Relaxed surfaces of NaKTe2B2O10 (Pna21)

Miller indices refer to the conventional cell with roughly a = 12.3 Å, b = 6.1 Å, c = 10.2 Å. A slab's termination, or an adsorbate's site, needn't be the most stable one. Unless it was free, the lattice is the bulk crystal's, which may come from another functional.

A (210) slab (24 B, 12 K, 12 Na, 120 O and 24 Te atoms), relaxed in r2SCAN with the first 92 atoms held:
192
Lattice="10.2016 0 0 0 17.1781 0 0 0 29.8134" pbc="T T F"
B 7.571 15.975 12.074
O 7.649 0.227 12.331
B 5.003 1.702 12.296
O 3.641 10.805 12.408
O 0.991 11.031 12.388
O 4.761 0.261 12.502
O 6.27 10.862 12.605
O 8.794 15.316 12.59
O 3.793 2.446 12.73
Na 7.247 4.456 12.725
O 9.862 4.752 12.695
O 2.548 4.924 12.726
Na 7.247 13.049 12.721
O 1.347 15.165 12.701
Na 2.146 0.236 12.799
O 7.649 8.361 12.794
O 4.761 8.533 12.825
Na 2.146 8.829 12.794
O 8.894 10.839 12.79
O 6.448 15.299 12.818
O 1.169 2.423 12.915
O 3.693 15.147 12.93
O 9.862 13.024 13.018
O 6.092 2.253 13.132
O 8.742 2.48 13.112
B 10.104 11.582 13.223
O 2.548 13.058 13.189
B 2.471 14.488 13.446
Te 7.524 9.987 13.8
Te 5.06 16.093 13.832
Te 7.524 1.263 13.937
Te 10.16 3.448 14.065
B 2.471 5.207 14.15
K 9.521 6.83 14.246
O 2.262 6.677 14.291
B 5.003 8.354 14.27
O 5.284 6.911 14.391
O 0.184 11.489 14.669
K 4.42 11.635 14.747
O 6.27 0.085 14.835
O 8.894 0.269 14.808
O 1.347 4.476 14.841
O 3.693 4.703 14.819
O 6.092 9.2 14.805
O 3.641 17.065 14.781
O 7.363 11.592 14.9
O 2.262 14.656 14.913
O 8.794 4.367 14.994
O 6.448 4.595 14.973
O 3.793 8.802 15.005
O 1.169 8.986 14.979
O 8.742 9.184 15.032
O 0.991 17.049 15.008
K 9.521 14.614 15.067
O 5.284 14.76 15.145
O 0.184 2.16 15.423
B 10.104 0.716 15.543
O 7.363 2.393 15.522
K 4.42 2.24 15.568
B 7.571 3.863 15.663
Te 5.06 5.623 15.748
Te 2.423 7.808 15.876
Te 10.16 10.155 15.982
Te 2.423 16.262 16.014
B 7.571 11.761 16.368
O 7.649 13.191 16.625
B 5.003 14.666 16.59
O 3.641 6.59 16.702
O 0.991 6.817 16.682
O 4.761 13.225 16.796
O 6.27 6.648 16.899
O 8.794 11.102 16.884
Na 7.247 0.241 17.019
O 9.862 0.538 16.988
O 2.548 0.709 17.019
Na 7.247 8.835 17.015
O 1.347 10.95 16.995
O 3.793 15.41 17.024
O 7.649 4.147 17.088
O 4.761 4.319 17.119
Na 2.146 4.615 17.088
O 8.894 6.625 17.084
O 6.448 11.084 17.112
Na 2.146 13.2 17.092
O 3.693 10.933 17.223
O 1.169 15.387 17.208
O 9.862 8.809 17.311
O 6.092 15.217 17.425
O 8.742 15.444 17.406
B 10.104 7.368 17.517
O 2.548 8.844 17.483
B 2.471 10.274 17.74
O 8.274 2.264 7.012
Na 7.848 0.047 7.614
B 7.689 2.961 7.967
O 7.741 4.349 8.062
O 6.347 15.339 8.308
Na 6.83 8.443 8.385
O 0.316 8.718 8.357
O 7.607 12.781 8.379
O 9.075 15.086 8.518
O 9.972 0.037 8.627
O 6.146 6.4 8.824
O 8.872 6.69 8.761
O 6.956 2.213 8.89
K 9.694 11.347 9.226
B 9.862 16.03 9.182
Te 7.473 14.328 9.358
Te 5.195 3.08 9.577
Te 7.55 5.519 9.587
Te 10.124 7.722 9.804
O 2.21 10.793 10.085
O 5.342 11.237 10.201
K 4.495 16.081 10.185
B 2.466 9.459 10.281
O 3.777 8.978 10.368
B 5.066 12.581 10.438
O 0.295 15.748 10.399
K 9.502 1.748 10.506
O 3.691 4.078 10.477
O 8.881 4.511 10.516
O 6 13.545 10.493
O 6.292 4.325 10.554
O 7.427 15.822 10.629
O 2.289 1.695 10.698
O 0.957 4.068 10.707
O 1.537 8.527 10.655
O 8.786 8.709 10.658
O 6.432 8.816 10.668
O 3.778 13.004 10.708
O 1.174 13.201 10.674
O 8.738 13.459 10.673
O 5.29 1.734 10.848
O 0.282 6.38 11.063
B 10.106 4.885 11.241
O 7.477 6.66 11.22
K 4.465 6.382 11.279
B 7.591 8.094 11.37
Te 5.091 9.842 11.487
Te 2.369 12.055 11.598
Te 2.418 3.279 11.666
Te 10.131 14.366 11.676
Te 7.519 5.792 18.147
Te 5.03 11.883 18.138
Te 7.47 14.194 18.216
Te 10.192 16.407 18.326
B 2.491 0.977 18.444
K 9.566 2.689 18.534
O 2.377 2.411 18.593
B 5.005 4.185 18.572
O 5.383 2.691 18.75
O 0.189 7.337 18.965
O 1.331 0.255 19.146
O 6.058 5.002 19.106
O 7.389 7.376 19.115
O 3.637 12.79 19.14
O 6.275 13.048 19.139
O 8.879 13.245 19.105
O 3.685 0.361 19.155
O 6.638 0.544 19.159
O 2.326 10.427 19.184
O 3.78 4.559 19.297
O 1.191 4.746 19.26
O 8.792 4.993 19.337
K 4.401 7.323 19.308
O 0.9 12.704 19.32
O 8.878 0.093 19.445
O 5.396 10.501 19.415
B 10.167 13.668 19.376
B 7.567 16.79 19.533
K 9.596 10.168 19.629
O 0.242 15.011 19.612
O 7.311 15.456 19.728
Te 5.023 1.348 20.01
Te 2.45 3.552 20.226
Te 0.094 5.991 20.236
Te 2.372 11.92 20.455
B 4.761 10.219 20.632
K 4.593 14.902 20.588
O 1.855 6.857 20.924
O 1.045 2.671 20.99
O 3.771 2.381 21.052
O 4.871 9.034 21.186
O 3.974 11.163 21.296
Na 1.73 0.627 21.428
O 2.507 13.468 21.434
O 5.416 0.352 21.456
O 1.247 10.91 21.505
O 2.64 4.721 21.752
B 2.589 6.11 21.846
Na 2.747 9.024 22.199
O 3.174 6.806 22.801
